Relaxed structures: Pm-3m Ca3SnO(100) on Cmcm CaSO4(010)

4 cells of Ca3SnO(100) on 2 of CaSO4(010), with [010] along [10-1]; the film is strained by +2.5% and +2.1% in the plane and −1.1% along its normal. The learned potential PET-MAD placed the film on the substrate, for up to three pairs of terminations. DFT then relaxed up to 6 Å on each side of the interface, with the rest of the substrate held and the rest of the film rigid, and the same atoms of each slab alone.

The interface (84 Ca, 116 O, 24 S and 20 Sn atoms), relaxed in r2SCAN+rVV10:
244
Lattice="6.9452 6.9712 0 -6.9452 6.9712 0 0 0 57.6" pbc="T T F"
O -4.704 8.713 7.068
O -2.249 8.717 7.059
O 2.242 8.713 7.068
O 4.696 8.717 7.059
Ca -0.003 1.737 7.946
S -3.473 8.713 7.865
Ca -0.003 8.708 7.946
S 3.472 8.713 7.865
O 0 6.422 8.149
O 0 13.393 8.149
O 0.01 4.022 8.154
O 0.01 10.993 8.154
O -3.467 7.513 8.771
O 3.478 7.513 8.771
O -3.47 9.911 8.774
O 3.475 9.911 8.774
S 0.001 5.223 8.996
S 0.001 12.194 8.996
Ca -3.475 5.225 9.265
Ca 3.47 5.225 9.265
O -1.192 5.22 9.897
O 1.187 5.23 9.906
O -1.192 12.192 9.897
O 1.187 12.201 9.906
O -1.188 1.74 10.143
O 1.19 1.741 10.142
O -1.188 8.712 10.143
O 1.19 8.712 10.142
Ca -3.473 8.712 10.95
Ca 3.472 8.712 10.95
S 0.001 1.741 11.019
S 0.001 8.713 11.019
O -3.473 6.409 11.35
O 3.473 6.409 11.35
O -3.472 4.044 11.353
O 3.473 4.044 11.353
O 0.001 0.558 11.904
O 0.002 2.925 11.903
O 0.001 7.529 11.904
O 0.002 9.896 11.903
S -3.473 5.227 12.242
Ca 0 5.228 12.197
S 3.473 5.227 12.242
Ca 0 12.199 12.197
O -4.661 5.228 13.108
O -2.284 5.228 13.108
O 2.284 5.228 13.108
O 4.661 5.228 13.108
O -4.661 8.714 13.242
O -2.284 8.714 13.242
O 2.284 8.714 13.242
O 4.661 8.714 13.242
Ca 0 1.743 14.098
S -3.473 8.714 14.115
Ca 0 8.714 14.098
S 3.473 8.714 14.115
O 0 4.049 14.441
O 0 6.408 14.441
O 0 11.02 14.441
O 0 13.379 14.441
O -3.473 7.534 14.999
O 3.473 7.535 14.999
O -3.473 9.894 14.999
O 3.473 9.894 14.999
Ca -3.473 5.228 15.342
S 0 5.228 15.325
Ca 3.473 5.228 15.342
S 0 12.2 15.325
O -1.188 5.228 16.199
O 1.188 5.228 16.199
O -1.188 12.2 16.199
O 1.188 12.2 16.199
O -1.188 1.743 16.332
O 1.188 1.743 16.332
O -1.188 8.714 16.332
O 1.188 8.714 16.332
S 0 1.743 17.206
Ca -3.473 8.714 17.189
S 0 8.714 17.206
Ca 3.473 8.714 17.189
O -3.473 4.049 17.531
O 3.473 4.049 17.531
O -3.473 6.408 17.531
O 3.473 6.408 17.531
O 0 0.563 18.089
O 0 2.922 18.089
O 0 7.535 18.089
O 0 9.894 18.089
S -3.473 5.228 18.415
Ca 0 5.228 18.432
S 3.473 5.228 18.415
Ca 0 12.2 18.432
O -4.661 5.228 19.289
O -2.284 5.228 19.289
O 2.284 5.228 19.289
O 4.661 5.228 19.289
O -4.661 8.714 19.422
O -2.284 8.714 19.422
O 2.284 8.714 19.422
O 4.661 8.714 19.422
Ca 0.03 1.751 20.344
S -3.474 8.715 20.301
Ca -0.032 8.688 20.322
S 3.473 8.709 20.296
O -0.009 4.032 20.628
O 0 6.396 20.629
O 0.013 11.01 20.593
O 0.034 13.385 20.577
O -3.478 7.534 21.188
O 3.476 7.529 21.187
O -3.475 9.895 21.187
O 3.465 9.882 21.204
Ca -3.441 5.232 21.515
S 0.005 5.213 21.525
Ca 3.472 5.219 21.532
S 0.026 12.203 21.465
O -1.166 12.23 22.335
O 1.212 12.19 22.343
O -1.182 5.212 22.402
O 1.206 5.211 22.379
O -1.186 8.734 22.566
O 1.203 1.84 22.681
O -1.166 1.687 22.891
O 1.152 8.408 22.914
Ca 3.46 8.687 23.348
Ca -3.465 8.737 23.401
O -3.49 6.427 23.627
S -0.126 8.68 23.617
S 0.094 1.754 23.682
O -3.568 4.04 23.743
O 3.637 4.038 23.651
O 3.531 6.415 23.674
O -0.065 9.941 24.351
O 0.275 0.54 24.503
Ca -0.048 12.179 24.489
O 0.105 2.939 24.561
S 3.604 5.223 24.563
S -3.558 5.276 24.56
O -0.464 7.588 24.57
Ca 0.102 5.295 24.714
O 2.371 5.148 25.359
O -2.356 5.294 25.416
O 4.799 5.268 25.39
O -4.796 5.369 25.357
O -3.612 8.596 26.663
O -0.034 5.034 26.88
Ca -1.625 7.438 26.862
Ca 1.947 3.626 27.09
Ca -5.124 7.099 27.07
Ca -1.699 3.66 27.172
Sn -0.096 1.671 29.107
Sn -3.536 5.273 29.184
Ca 0.151 5.512 29.162
Ca 3.199 8.439 29.173
Ca -0.305 12.005 29.229
Sn -0.073 8.737 29.345
Ca -3.327 8.867 29.279
Sn 3.395 5.186 29.445
Ca -1.815 3.483 31.45
Ca -5.286 6.948 31.496
Ca 1.632 3.472 31.583
O -0.08 5.222 31.605
Ca -1.817 6.931 31.605
Ca 5.129 6.963 31.588
O -3.55 8.692 31.61
O 3.388 8.69 31.553
Ca 1.675 10.447 31.556
O -0.083 12.179 31.579
Ca 1.655 6.952 31.701
Ca -1.816 10.443 31.713
Sn -0.081 1.726 33.961
Sn -3.553 5.211 33.961
Ca -0.081 5.211 33.961
Sn 3.392 5.211 33.961
Ca -3.553 8.697 33.961
Sn -0.08 8.697 33.961
Ca 3.392 8.697 33.961
Ca -0.081 12.183 33.961
Ca -1.817 3.469 36.338
Ca 1.656 3.469 36.338
O -0.081 5.211 36.338
Ca -5.289 6.954 36.338
Ca -1.817 6.954 36.338
Ca 1.656 6.954 36.338
Ca 5.128 6.954 36.338
O -3.553 8.697 36.338
O 3.392 8.697 36.338
Ca -1.817 10.44 36.338
Ca 1.656 10.44 36.338
O -0.081 12.183 36.338
Sn -0.081 1.726 38.715
Sn -3.553 5.211 38.715
Ca -0.081 5.211 38.715
Sn 3.392 5.211 38.715
Ca -3.553 8.697 38.715
Sn -0.08 8.697 38.715
Ca 3.392 8.697 38.715
Ca -0.081 12.183 38.715
Ca -1.817 3.469 41.093
Ca 1.656 3.469 41.093
O -0.081 5.211 41.093
Ca -5.289 6.954 41.093
Ca -1.817 6.954 41.093
Ca 1.656 6.954 41.093
Ca 5.128 6.954 41.093
O -3.553 8.697 41.093
O 3.392 8.697 41.093
Ca -1.817 10.44 41.093
Ca 1.656 10.44 41.093
O -0.081 12.183 41.093
Sn -0.081 1.726 43.47
Sn -3.553 5.211 43.47
Ca -0.081 5.211 43.47
Sn 3.392 5.211 43.47
Ca -3.553 8.697 43.47
Sn -0.08 8.697 43.47
Ca 3.392 8.697 43.47
Ca -0.081 12.183 43.47
Ca -1.816 3.468 45.71
Ca -5.288 6.953 45.71
Ca 5.114 6.941 45.819
O 3.38 8.685 45.795
Ca 1.641 10.427 45.819
O -0.093 12.17 45.795
Ca 1.67 3.48 45.869
O -0.074 5.216 45.885
Ca -1.802 6.966 45.869
O -3.546 8.702 45.885
Ca 1.661 6.959 45.963
Ca -1.811 10.445 45.963
Sn -0.08 1.723 48.01
Sn -3.552 5.209 48.01
Ca -0.297 4.983 48.246
Ca -3.769 8.469 48.246
Ca 3.633 8.94 48.178
Ca 0.161 12.426 48.178
Sn 3.401 5.231 48.346
Sn -0.072 8.717 48.346
Ca 1.831 7.144 50.354
Ca 5.4 7.229 50.393
O 3.323 8.632 50.415
Ca -1.641 10.63 50.354
Ca 1.927 10.715 50.393
O -0.149 12.118 50.415

The strained slab of Pm-3m Ca3SnO(100) alone (60 Ca, 20 O and 20 Sn atoms), relaxed in r2SCAN+rVV10:
100
Lattice="6.9452 6.9712 0 -6.9452 6.9712 0 0 0 38.4" pbc="T T F"
Ca 1.863 3.759 7.532
O -0.101 5.042 7.514
Ca -1.594 7.229 7.53
O -3.559 8.511 7.512
Ca -1.644 3.609 7.621
Ca -5.108 7.092 7.618
Sn -0.097 1.671 9.6
Sn -3.574 5.15 9.605
Ca 0.141 5.442 9.734
Ca 3.168 8.448 9.681
Ca -3.324 8.927 9.724
Ca -0.303 11.934 9.68
Sn 3.388 5.193 9.895
Sn -0.081 8.679 9.897
Ca -1.826 3.436 11.956
Ca -5.298 6.923 11.954
Ca 1.639 3.435 12.086
O -0.097 5.177 12.112
Ca -1.836 6.922 12.087
Ca 5.12 6.922 12.053
O -3.569 8.663 12.111
O 3.382 8.662 12.053
Ca 1.647 10.408 12.055
O -0.092 12.149 12.052
Ca 1.65 6.928 12.199
Ca -1.823 10.413 12.197
Sn -0.091 1.694 14.445
Sn -3.564 5.18 14.445
Ca -0.092 5.18 14.445
Sn 3.381 5.18 14.445
Ca -3.564 8.666 14.445
Sn -0.091 8.666 14.445
Ca 3.381 8.666 14.445
Ca -0.092 12.151 14.445
Ca -1.828 3.437 16.823
Ca 1.645 3.437 16.823
O -0.092 5.18 16.823
Ca -5.3 6.923 16.823
Ca -1.828 6.923 16.823
Ca 1.645 6.923 16.823
Ca 5.117 6.923 16.823
O -3.564 8.666 16.823
O 3.381 8.666 16.823
Ca -1.828 10.408 16.823
Ca 1.645 10.409 16.823
O -0.092 12.151 16.823
Sn -0.091 1.694 19.2
Sn -3.564 5.18 19.2
Ca -0.092 5.18 19.2
Sn 3.381 5.18 19.2
Ca -3.564 8.666 19.2
Sn -0.091 8.666 19.2
Ca 3.381 8.666 19.2
Ca -0.092 12.151 19.2
Ca -1.828 3.437 21.578
Ca 1.645 3.437 21.578
O -0.092 5.18 21.578
Ca -5.3 6.923 21.578
Ca -1.828 6.923 21.578
Ca 1.645 6.923 21.578
Ca 5.117 6.923 21.578
O -3.564 8.666 21.578
O 3.381 8.666 21.578
Ca -1.828 10.408 21.578
Ca 1.645 10.409 21.578
O -0.092 12.151 21.578
Sn -0.091 1.694 23.955
Sn -3.564 5.18 23.955
Ca -0.092 5.18 23.955
Sn 3.381 5.18 23.955
Ca -3.564 8.666 23.955
Sn -0.091 8.666 23.955
Ca 3.381 8.666 23.955
Ca -0.092 12.151 23.955
Ca -1.827 3.436 26.195
Ca -5.3 6.922 26.195
Ca 5.103 6.91 26.305
O 3.369 8.653 26.28
Ca 1.63 10.396 26.305
O -0.104 12.139 26.28
Ca 1.659 3.449 26.354
O -0.085 5.185 26.37
Ca -1.813 6.935 26.354
Ca 1.65 6.928 26.448
O -3.557 8.671 26.37
Ca -1.822 10.414 26.448
Sn -0.091 1.692 28.495
Sn -3.563 5.178 28.495
Ca -0.308 4.952 28.731
Ca -3.78 8.437 28.731
Ca 3.622 8.909 28.663
Ca 0.15 12.394 28.663
Sn 3.39 5.2 28.831
Sn -0.083 8.686 28.831
Ca 1.82 7.113 30.839
Ca -1.652 10.599 30.839
Ca 5.389 7.198 30.878
O 3.312 8.601 30.9
Ca 1.916 10.684 30.878
O -0.16 12.087 30.9
